Relaxed structures from a DFT study of Ti(HCl)CpN adsorbed on N/Ti-terminated TiN(100)

They can include metastable forms and reference structures, such as a clean host or a free molecule. Learned potentials proposed many of the starting structures, and made any amorphous part.

A slab (C5ClH6N49Ti49), relaxed in rev-vdW-DF2 with the first 48 atoms held:
110
Lattice="10.7848 0 0 -4.148 9.9552 0 0 0 27.5" pbc="T T F"
N 0.01 0 6
Ti 2.084 0.415 6
N 4.158 0.83 6
Ti 6.232 1.244 6
N 8.306 1.659 6
Ti -0.405 2.074 6
N 1.669 2.489 6
Ti 3.743 2.904 6
N 5.817 3.318 6
Ti 7.891 3.733 6
N -0.82 4.148 6
Ti 1.254 4.563 6
N 3.328 4.978 6
Ti 5.402 5.392 6
N 7.476 5.807 6
Ti -1.234 6.222 6
N 0.84 6.637 6
Ti 2.914 7.052 6
N 4.988 7.466 6
Ti 7.062 7.881 6
N -1.649 8.296 6
Ti 0.425 8.711 6
N 2.499 9.126 6
Ti 4.573 9.54 6
Ti 0.01 0 8.115
N 2.084 0.415 8.115
Ti 4.158 0.83 8.115
N 6.232 1.244 8.115
Ti 8.306 1.659 8.115
N -0.405 2.074 8.115
Ti 1.669 2.489 8.115
N 3.743 2.904 8.115
Ti 5.817 3.318 8.115
N 7.891 3.733 8.115
Ti -0.82 4.148 8.115
N 1.254 4.563 8.115
Ti 3.328 4.978 8.115
N 5.402 5.392 8.115
Ti 7.476 5.807 8.115
N -1.234 6.222 8.115
Ti 0.84 6.637 8.115
N 2.914 7.052 8.115
Ti 4.988 7.466 8.115
N 7.062 7.881 8.115
Ti -1.649 8.296 8.115
N 0.425 8.711 8.115
Ti 2.499 9.126 8.115
N 4.573 9.54 8.115
Ti 2.082 0.459 10.218
N 4.154 0.836 10.241
Ti 6.219 1.243 10.221
N 8.312 1.661 10.247
Ti -0.362 2.087 10.216
Ti 3.697 2.907 10.235
N 5.808 3.318 10.248
Ti 7.896 3.738 10.221
N -0.813 4.147 10.246
Ti 1.275 4.523 10.23
Ti 5.392 5.391 10.226
N 7.476 5.805 10.241
Ti -1.231 6.212 10.218
Ti 2.916 7.042 10.226
N 4.987 7.466 10.244
Ti 7.062 7.873 10.223
N -1.649 8.303 10.246
Ti 0.427 8.721 10.224
N 2.497 9.124 10.242
Ti 4.565 9.538 10.223
N -4.139 9.954 10.245
N 1.669 2.49 10.25
N 3.329 4.979 10.256
N 0.842 6.629 10.252
Ti 4.154 0.835 12.242
Ti 8.297 1.655 12.232
Ti 5.828 3.325 12.236
Ti -0.815 4.146 12.239
Ti 7.48 5.807 12.234
Ti 0.841 6.646 12.24
Ti 4.989 7.467 12.239
Ti -1.65 8.284 12.231
Ti 2.5 9.128 12.235
Ti -4.139 9.953 12.236
N 2.084 0.394 12.337
N -0.422 2.068 12.338
N 1.244 4.572 12.349
Ti 3.328 4.982 12.332
N 5.418 5.394 12.349
N 6.232 1.248 12.377
N 3.755 2.9 12.357
N 7.892 3.73 12.384
N -1.23 6.222 12.379
N 2.911 7.065 12.354
N 7.065 7.883 12.383
N 0.422 8.71 12.384
N 4.574 9.544 12.383
Ti 1.653 2.468 12.725
N 1.628 2.378 14.524
H 4.35 0.332 14.69
Cl 3.493 5.163 14.924
H 5.994 2.46 15.122
C 4.316 1.029 15.531
Ti 2.918 2.969 15.598
C 5.194 2.12 15.779
C 3.442 0.91 16.64
H 2.634 0.19 16.741
H 1.931 3.446 16.916
C 4.872 2.662 17.046
H 5.339 3.531 17.503
C 3.783 1.924 17.577
H 3.302 2.094 18.534

A slab (C5ClH6N49Ti49), relaxed in rev-vdW-DF2 with the first 48 atoms held:
110
Lattice="10.7848 0 0 -4.148 9.9552 0 0 0 27.5" pbc="T T F"
N 0.01 0 6
Ti 2.084 0.415 6
N 4.158 0.83 6
Ti 6.232 1.244 6
N 8.306 1.659 6
Ti -0.405 2.074 6
N 1.669 2.489 6
Ti 3.743 2.904 6
N 5.817 3.318 6
Ti 7.891 3.733 6
N -0.82 4.148 6
Ti 1.254 4.563 6
N 3.328 4.978 6
Ti 5.402 5.392 6
N 7.476 5.807 6
Ti -1.234 6.222 6
N 0.84 6.637 6
Ti 2.914 7.052 6
N 4.988 7.466 6
Ti 7.062 7.881 6
N -1.649 8.296 6
Ti 0.425 8.711 6
N 2.499 9.126 6
Ti 4.573 9.54 6
Ti 0.01 0 8.115
N 2.084 0.415 8.115
Ti 4.158 0.83 8.115
N 6.232 1.244 8.115
Ti 8.306 1.659 8.115
N -0.405 2.074 8.115
Ti 1.669 2.489 8.115
N 3.743 2.904 8.115
Ti 5.817 3.318 8.115
N 7.891 3.733 8.115
Ti -0.82 4.148 8.115
N 1.254 4.563 8.115
Ti 3.328 4.978 8.115
N 5.402 5.392 8.115
Ti 7.476 5.807 8.115
N -1.234 6.222 8.115
Ti 0.84 6.637 8.115
N 2.914 7.052 8.115
Ti 4.988 7.466 8.115
N 7.062 7.881 8.115
Ti -1.649 8.296 8.115
N 0.425 8.711 8.115
Ti 2.499 9.126 8.115
N 4.573 9.54 8.115
N 0.01 -0.001 10.245
Ti 2.09 0.417 10.226
N 4.158 0.83 10.243
Ti 6.228 1.235 10.229
N 8.306 1.659 10.244
Ti -0.401 2.075 10.221
N 1.671 2.488 10.244
Ti 3.742 2.897 10.226
N 5.817 3.318 10.243
Ti 7.893 3.736 10.222
N -0.819 4.148 10.244
Ti 1.254 4.561 10.223
N 3.328 4.978 10.244
Ti 5.402 5.397 10.221
N 7.477 5.808 10.244
Ti -1.234 6.222 10.226
N 0.84 6.636 10.241
Ti 2.913 7.059 10.228
N 4.987 7.468 10.245
Ti 7.06 7.88 10.223
N -1.65 8.296 10.242
Ti 0.429 8.716 10.212
N 2.499 9.126 10.244
Ti 4.565 9.537 10.228
Ti 8.307 1.659 12.236
Ti 1.672 2.489 12.239
Ti 5.817 3.32 12.234
Ti -0.817 4.149 12.238
Ti 3.327 4.977 12.236
Ti 7.477 5.81 12.238
Ti 0.838 6.642 12.239
Ti 4.987 7.469 12.239
Ti -1.642 8.297 12.239
Ti -4.137 9.954 12.238
Ti 4.16 0.819 12.254
N 0.42 8.706 12.314
Ti 2.484 9.122 12.262
N 2.081 0.414 12.383
N 6.236 1.252 12.373
N -0.405 2.075 12.389
N 3.745 2.906 12.395
N 7.891 3.733 12.39
N 1.256 4.562 12.392
N 5.403 5.392 12.389
N -1.234 6.222 12.39
N 2.915 7.047 12.384
N 7.06 7.881 12.391
N 4.574 9.542 12.399
C 4.818 0.214 15.148
H 4.857 1.303 15.087
C 1.796 9.282 15.106
H 2.846 9.58 15.058
H 1.913 7.056 15.301
C 1.306 7.96 15.266
C -0.51 9.384 15.274
H -1.525 9.764 15.341
C -0.114 8.023 15.377
H -0.786 7.173 15.493
Ti 0.625 9.193 17.363
N -0.633 9.512 18.327
H 3.532 9.421 18.792
Cl 2.296 9.57 19.197

A slab (C5ClH6N49Ti49), relaxed in rev-vdW-DF2 with the first 48 atoms held:
110
Lattice="10.7848 0 0 -4.148 9.9552 0 0 0 27.5" pbc="T T F"
N 0.01 0 6
Ti 2.084 0.415 6
N 4.158 0.83 6
Ti 6.232 1.244 6
N 8.306 1.659 6
Ti -0.405 2.074 6
N 1.669 2.489 6
Ti 3.743 2.904 6
N 5.817 3.318 6
Ti 7.891 3.733 6
N -0.82 4.148 6
Ti 1.254 4.563 6
N 3.328 4.978 6
Ti 5.402 5.392 6
N 7.476 5.807 6
Ti -1.234 6.222 6
N 0.84 6.637 6
Ti 2.914 7.052 6
N 4.988 7.466 6
Ti 7.062 7.881 6
N -1.649 8.296 6
Ti 0.425 8.711 6
N 2.499 9.126 6
Ti 4.573 9.54 6
Ti 0.01 0 8.115
N 2.084 0.415 8.115
Ti 4.158 0.83 8.115
N 6.232 1.244 8.115
Ti 8.306 1.659 8.115
N -0.405 2.074 8.115
Ti 1.669 2.489 8.115
N 3.743 2.904 8.115
Ti 5.817 3.318 8.115
N 7.891 3.733 8.115
Ti -0.82 4.148 8.115
N 1.254 4.563 8.115
Ti 3.328 4.978 8.115
N 5.402 5.392 8.115
Ti 7.476 5.807 8.115
N -1.234 6.222 8.115
Ti 0.84 6.637 8.115
N 2.914 7.052 8.115
Ti 4.988 7.466 8.115
N 7.062 7.881 8.115
Ti -1.649 8.296 8.115
N 0.425 8.711 8.115
Ti 2.499 9.126 8.115
N 4.573 9.54 8.115
N 0.009 -0.001 10.243
Ti 2.089 0.417 10.221
N 4.16 0.829 10.245
Ti 6.231 1.236 10.228
N 8.306 1.659 10.244
Ti -0.403 2.077 10.222
N 1.67 2.489 10.243
Ti 3.743 2.902 10.223
N 5.817 3.318 10.245
Ti 7.891 3.737 10.221
N -0.82 4.149 10.244
Ti 1.255 4.563 10.226
N 3.329 4.977 10.242
Ti 5.402 5.398 10.226
N 7.476 5.808 10.244
Ti -1.236 6.221 10.224
N 0.839 6.637 10.241
Ti 2.916 7.058 10.212
N 4.988 7.467 10.242
Ti 7.056 7.877 10.226
N -1.649 8.296 10.244
Ti 0.432 8.713 10.228
N 2.499 9.126 10.244
Ti 4.566 9.533 10.229
Ti 0.012 0 12.234
Ti 4.161 0.83 12.239
Ti 8.305 1.66 12.236
Ti 1.672 2.49 12.238
Ti 5.815 3.318 12.238
Ti -0.82 4.15 12.238
Ti 3.327 4.985 12.24
Ti 7.475 5.809 12.239
Ti 0.845 6.637 12.239
Ti -1.649 8.295 12.236
N 2.912 7.045 12.314
Ti 4.978 7.464 12.253
Ti 2.501 9.11 12.263
N 2.084 0.415 12.389
N 6.233 1.246 12.399
N -0.405 2.074 12.39
N 3.744 2.902 12.391
N 7.892 3.733 12.389
N 1.254 4.563 12.39
N 5.404 5.389 12.383
N -1.236 6.222 12.392
N 7.063 7.883 12.395
N 0.42 8.71 12.384
N 4.579 9.547 12.373
H 5.12 8.346 15.093
C 2.874 8.526 15.104
H 2.714 9.605 15.059
C 4.144 7.863 15.154
H 4.675 5.694 15.35
C 3.912 6.465 15.28
C 1.869 7.534 15.264
H 0.795 7.716 15.294
C 2.509 6.265 15.373
H 2.01 5.304 15.491
Ti 3.245 7.417 17.366
N 3.946 6.339 18.346
H 6.349 0.167 18.827
Cl 2.795 9.029 19.234
